Relaxed crystal structures

CaPd2SeO6 (Cmmm), relaxed in r2SCAN:
{"group": "Cmmm", "cell": {"a": 7.189, "b": 10.242, "c": 3.256}, "sites": [["Ca", "2a", 0, 0, 0], ["Pd", "4f", 0.25, 0.25, 0.5], ["Se", "2b", 0.5, 0, 0], ["O", "4j", 0, 0.1621, 0.5], ["O", "8p", 0.1993, 0.3686, 0]]}

CaPd2SeO6 (P21/m), relaxed in r2SCAN:
{"group": "P2_1/m", "cell": {"a": 5.737, "b": 5.918, "c": 8.59, "beta": 106.57}, "sites": [["Pd", "2a", 0, 0, 0], ["Pd", "2e", 0.499, 0.25, 0.0072], ["Ca", "2e", 0.3369, 0.75, 0.3213], ["Se", "2e", 0.0244, 0.25, 0.3541], ["O", "4f", 0.3592, -0.0116, 0.1045], ["O", "4f", -0.0174, 0.0149, 0.2407], ["O", "2e", 0.8267, 0.25, 0.4556], ["O", "2e", 0.3091, 0.25, 0.4655]]}

CaPd2SeO6 (P-1), relaxed in r2SCAN:
{"group": "P-1", "cell": {"a": 6.547, "b": 6.065, "c": 8.654, "alpha": 99.27, "beta": 103.16, "gamma": 56.35}, "sites": [["Pd", "1a", 0, 0, 0], ["Pd", "1c", 0, 0.5, 0], ["Pd", "1d", 0.5, 0, 0], ["Pd", "1e", 0.5, 0.5, 0], ["Ca", "2i", 0.4518, 0.2423, 0.358], ["Se", "2i", 0.9619, 0.2502, 0.3497], ["O", "2i", 0.3493, 0.867, 0.1078], ["O", "2i", 0.3481, 0.3656, 0.1048], ["O", "2i", 0.9852, 0.4531, 0.2593], ["O", "2i", 0.9084, 0.0397, 0.2272], ["O", "2i", 0.2333, 0.0951, 0.4693], ["O", "2i", 0.7256, 0.4057, 0.4482]]}

CaPd2SeO6 (P-1), relaxed in r2SCAN:
{"group": "P-1", "cell": {"a": 6.482, "b": 6.154, "c": 31.268, "alpha": 87.45, "beta": 89.36, "gamma": 60.11}, "sites": [["Pd", "2i", 0.1157, 0.6813, 0.0455], ["Pd", "2i", 0.1147, 0.1827, 0.0451], ["Pd", "2i", 0.6145, 0.6825, 0.0455], ["Pd", "2i", 0.6149, 0.1825, 0.0453], ["Pd", "2i", 0.3428, 0.5509, 0.1366], ["Pd", "2i", 0.3433, 0.043, 0.136], ["Pd", "2i", 0.8392, 0.5478, 0.1338], ["Pd", "2i", 0.8348, 0.0552, 0.1335], ["O", "2i", 0.4397, 0.5162, 0.0729], ["O", "2i", 0.438, 0.0199, 0.0727], ["O", "2i", 0.7911, 0.8462, 0.0183], ["O", "2i", 0.7905, 0.3475, 0.018], ["O", "2i", 0.6645, 0.3865, 0.1618], ["O", "2i", 0.6663, 0.8837, 0.161], ["O", "2i", 0.0194, 0.7128, 0.1083], ["O", "2i", 0.0208, 0.2099, 0.1083], ["Se", "2i", 0.2266, 0.8266, 0.2288], ["Ca", "2i", 0.733, 0.819, 0.2313], ["O", "2i", 0.252, 1.05, 0.2023], ["O", "2i", 0.1781, 0.6384, 0.1995], ["O", "2i", 0.4771, 0.6643, 0.257], ["O", "2i", -0.0123, 0.9604, 0.2592], ["Se", "2i", 0.237, 0.3007, 0.3056], ["Ca", "2i", 0.7357, 0.3017, 0.3057], ["O", "2i", 0.4786, 0.1463, 0.277], ["O", "2i", -0.0074, 0.4674, 0.2766], ["O", "2i", 0.3088, 0.471, 0.3344], ["O", "2i", 0.1683, 0.1182, 0.335], ["Se", "2i", 0.7417, 0.7808, 0.3837], ["Ca", "2i", 0.2417, 0.7807, 0.3837], ["O", "2i", 0.814, 0.962, 0.3547], ["O", "2i", 0.6644, 0.6172, 0.3543], ["O", "2i", 0.9854, 0.6044, 0.4124], ["O", "2i", 0.5029, 0.9399, 0.4128], ["Se", "2i", 0.7473, 0.2602, 0.4612], ["Ca", "2i", 0.2473, 0.2601, 0.4611], ["O", "2i", 0.9866, 0.0989, 0.4324], ["O", "2i", 0.5045, 0.4359, 0.4322], ["O", "2i", 0.826, 0.4233, 0.4904], ["O", "2i", 0.6722, 0.0821, 0.4905]]}

CaPd2SeO6 (P-1), relaxed in r2SCAN:
{"group": "P-1", "cell": {"a": 6.564, "b": 6.167, "c": 31.843, "alpha": 90.35, "beta": 92.91, "gamma": 62.01}, "sites": [["Pd", "2i", 0.1283, 0.9358, 0.0436], ["Pd", "2i", 0.1282, 0.438, 0.0437], ["Pd", "2i", 0.6282, 0.9371, 0.0438], ["Pd", "2i", 0.6288, 0.4368, 0.0435], ["Pd", "2i", 0.3835, 0.818, 0.1309], ["Pd", "2i", 0.3869, 0.3017, 0.131], ["Pd", "2i", 0.881, 0.8121, 0.1303], ["Pd", "2i", 0.8762, 0.3152, 0.1276], ["O", "2i", 0.4543, 0.7728, 0.0687], ["O", "2i", 0.4539, 0.2768, 0.0686], ["O", "2i", 0.8023, 0.0987, 0.0188], ["O", "2i", 0.8023, 0.5999, 0.0188], ["O", "2i", 0.7063, 0.6464, 0.1549], ["O", "2i", 0.7097, 0.1532, 0.1545], ["O", "2i", 1.0579, -0.0275, 0.1056], ["O", "2i", 1.0591, 0.4734, 0.1059], ["Se", "2i", 0.2549, 0.1259, 0.2224], ["Ca", "2i", 0.6112, 0.4476, 0.2092], ["O", "2i", 0.3223, 0.3154, 0.1956], ["O", "2i", 0.2943, -0.1225, 0.1945], ["O", "2i", 0.4287, 0.0262, 0.2639], ["O", "2i", 0.9878, 0.2875, 0.2342], ["Se", "2i", 0.7165, 0.2581, 0.3149], ["Ca", "2i", 0.6813, 0.783, 0.3197], ["O", "2i", 0.8631, 1.0036, 0.2903], ["O", "2i", 0.5663, 0.496, 0.2822], ["O", "2i", 0.8761, 0.3558, 0.3429], ["O", "2i", 0.5474, 0.2028, 0.345], ["Se", "2i", 0.2156, 0.764, 0.3898], ["Ca", "2i", 0.2185, 0.2644, 0.3896], ["O", "2i", 0.3649, 0.8518, 0.3605], ["O", "2i", 0.0486, 0.6786, 0.362], ["O", "2i", 0.3825, 0.5204, 0.4192], ["O", "2i", 0.0667, 1.0074, 0.4179], ["Se", "2i", 0.7394, 0.7544, 0.4632], ["Ca", "2i", 0.7387, 0.255, 0.4631], ["O", "2i", 0.8879, 0.513, 0.4346], ["O", "2i", 0.5741, 1.0003, 0.4339], ["O", "2i", 0.9062, 0.8376, 0.4917], ["O", "2i", 0.5899, 0.6668, 0.4922]]}

CaPd2SeO6 (Pnma), relaxed in r2SCAN:
{"group": "Pnma", "cell": {"a": 13.186, "b": 5.317, "c": 8.246}, "sites": [["Ca", "4c", 0.0917, 0.25, 0.024], ["Pd", "4c", 0.0768, 0.75, 0.6757], ["Pd", "4c", 0.0512, 0.75, 0.3109], ["Se", "4c", 0.1935, 0.25, 0.4325], ["O", "8d", 0.9814, 0.0004, 0.1761], ["O", "8d", 0.1246, 0.5072, 0.48], ["O", "4c", 0.3003, 0.25, 0.5311], ["O", "4c", 0.2083, 0.25, 0.2367]]}

CaPd2SeO6 (P-1), relaxed in r2SCAN:
{"group": "P-1", "cell": {"a": 6.059, "b": 6.016, "c": 30.687, "alpha": 91.07, "beta": 86.49, "gamma": 78.43}, "sites": [["Pd", "2i", 0.1017, 0.2593, 0.0422], ["Pd", "2i", 0.108, 0.7622, 0.0467], ["Pd", "2i", 0.6033, 0.5122, 0.044], ["Pd", "2i", 0.6035, 0.0117, 0.0442], ["Pd", "2i", 0.3055, 0.2896, 0.132], ["Pd", "2i", 0.3119, 0.8012, 0.1372], ["Pd", "2i", 0.8071, 0.5349, 0.1274], ["Pd", "2i", 0.8019, 0.037, 0.1307], ["O", "2i", 0.3993, 0.2982, 0.0655], ["O", "2i", 0.4045, 0.7962, 0.071], ["O", "2i", 0.802, 0.2275, 0.0185], ["O", "2i", 0.8097, 0.7265, 0.0223], ["O", "2i", 0.6008, 0.3285, 0.151], ["O", "2i", 0.6156, 0.8134, 0.1554], ["O", "2i", 0.0127, 0.2451, 0.107], ["O", "2i", 0.0173, 0.7531, 0.1112], ["Ca", "2i", 0.6078, 0.5365, 0.2157], ["Se", "2i", 0.0185, 0.9251, 0.2398], ["O", "2i", 0.2408, 0.7901, 0.2068], ["O", "2i", 0.9138, 0.1686, 0.2199], ["O", "2i", 0.8373, 0.753, 0.2438], ["O", "2i", 0.0894, 0.935, 0.2907], ["Se", "2i", 0.4017, 0.3087, 0.2893], ["O", "2i", 0.3812, 0.2678, 0.2371], ["O", "2i", 0.5641, 0.5, 0.2912], ["O", "2i", 0.1547, 0.4072, 0.3158], ["O", "2i", 0.5131, 0.0787, 0.3149], ["Ca", "2i", 0.8024, 0.7055, 0.3243], ["Ca", "2i", 0.1807, 0.097, 0.3648], ["Se", "2i", 0.5542, 0.5051, 0.403], ["O", "2i", 0.4641, 0.7442, 0.3786], ["O", "2i", 0.8001, 0.3968, 0.3777], ["O", "2i", 0.3755, 0.3321, 0.402], ["O", "2i", 0.5677, 0.5428, 0.4561], ["Se", "2i", 0.9302, 0.8996, 0.4414], ["O", "2i", 0.9224, 0.8598, 0.3881], ["O", "2i", 0.1047, 0.0761, 0.4434], ["O", "2i", 0.6817, 0.0055, 0.466], ["O", "2i", 0.0228, 0.6635, 0.4665], ["Ca", "2i", 0.3095, 0.3024, 0.4807]]}

CaPd2SeO6 (P-1), relaxed in r2SCAN:
{"group": "P-1", "cell": {"a": 6.134, "b": 6.004, "c": 34.159, "alpha": 86.94, "beta": 90.35, "gamma": 62.19}, "sites": [["Pd", "2i", 0.0003, 0.2499, -0.001], ["Pd", "2i", 0.5091, 0.2325, 0.0435], ["Pd", "2i", 0.5093, 0.7321, 0.0436], ["Pd", "2i", 0.0197, 0.2142, 0.0882], ["Pd", "2i", 0.0178, 0.7149, 0.0914], ["Pd", "2i", 0.5257, 0.1989, 0.1289], ["Pd", "2i", 0.5231, 0.7014, 0.1294], ["Pd", "2i", 0.0079, 0.3014, 0.1759], ["O", "2i", 0.2592, 0.1029, 0.0435], ["O", "2i", 0.2578, 0.6033, 0.045], ["O", "2i", 0.7605, 0.3609, 0.0434], ["O", "2i", 0.7599, 0.8611, 0.0448], ["O", "2i", 0.2755, 0.0724, 0.1323], ["O", "2i", 0.2824, 0.5653, 0.1325], ["O", "2i", 0.7738, 0.329, 0.1301], ["O", "2i", 0.7706, 0.8308, 0.1332], ["Se", "2i", 0.4435, 0.3529, 0.2404], ["Ca", "2i", -0.0548, 0.8587, 0.2408], ["O", "2i", 0.6862, 0.2804, 0.213], ["O", "2i", 0.1733, 0.439, 0.2174], ["O", "2i", 0.5322, 0.0871, 0.2681], ["O", "2i", 0.3727, 0.6068, 0.2653], ["Se", "2i", -0.041, 0.3271, 0.3143], ["Ca", "2i", 0.4588, 0.8256, 0.3147], ["O", "2i", 0.0338, 0.086, 0.2871], ["O", "2i", 0.875, 0.5942, 0.2883], ["O", "2i", 0.2112, 0.2424, 0.3414], ["O", "2i", 0.7158, 0.3852, 0.3404], ["Se", "2i", -0.0249, 0.7954, 0.3888], ["Ca", "2i", 0.4753, 0.2955, 0.3887], ["O", "2i", 0.2157, 0.7335, 0.3618], ["O", "2i", 0.7203, 0.8776, 0.3626], ["O", "2i", 0.0608, 0.5318, 0.4158], ["O", "2i", 0.9035, 1.0386, 0.4154], ["Se", "2i", 0.4919, 0.7653, 0.4629], ["Ca", "2i", -0.0081, 0.2652, 0.4629], ["O", "2i", 0.5644, 0.5236, 0.436], ["O", "2i", 0.4077, 1.0298, 0.4362], ["O", "2i", 0.7455, 0.6816, 0.4895], ["O", "2i", 0.2499, 0.8266, 0.4895]]}

CaPd2SeO6 (P21/c), relaxed in r2SCAN:
{"group": "P2_1/c", "cell": {"a": 16.81, "b": 10.872, "c": 5.996, "beta": 96.87}, "sites": [["Ca", "4e", 0.053, 0.1502, 0.1088], ["Ca", "4e", 0.3186, 0.0138, 0.4338], ["Pd", "4e", 0.2211, 0.7449, 0.6686], ["Pd", "4e", 0.4183, 0.7486, 0.4788], ["Pd", "4e", 0.4243, 0.2446, 0.9708], ["Pd", "4e", 0.4997, 0.5, 0.7538], ["Se", "4e", 0.0808, 0.5966, 0.9423], ["Se", "4e", 0.2209, 0.1346, 0.9045], ["O", "4e", 0.0049, 0.6669, 0.0509], ["O", "4e", 0.0406, 0.5618, 0.6799], ["O", "4e", 0.1313, 0.1942, 0.8212], ["O", "4e", 0.1372, 0.7307, 0.8927], ["O", "4e", 0.2094, 0.0634, 0.1427], ["O", "4e", 0.2427, 0.0318, 0.7232], ["O", "4e", 0.2854, 0.2483, 0.944], ["O", "4e", 0.2941, 0.7103, 0.9436], ["O", "4e", 0.4128, 0.6256, 0.731], ["O", "4e", 0.4138, 0.6257, 0.2221], ["O", "4e", 0.4153, 0.1272, 0.2273], ["O", "4e", 0.4161, 0.1275, 0.7084]]}
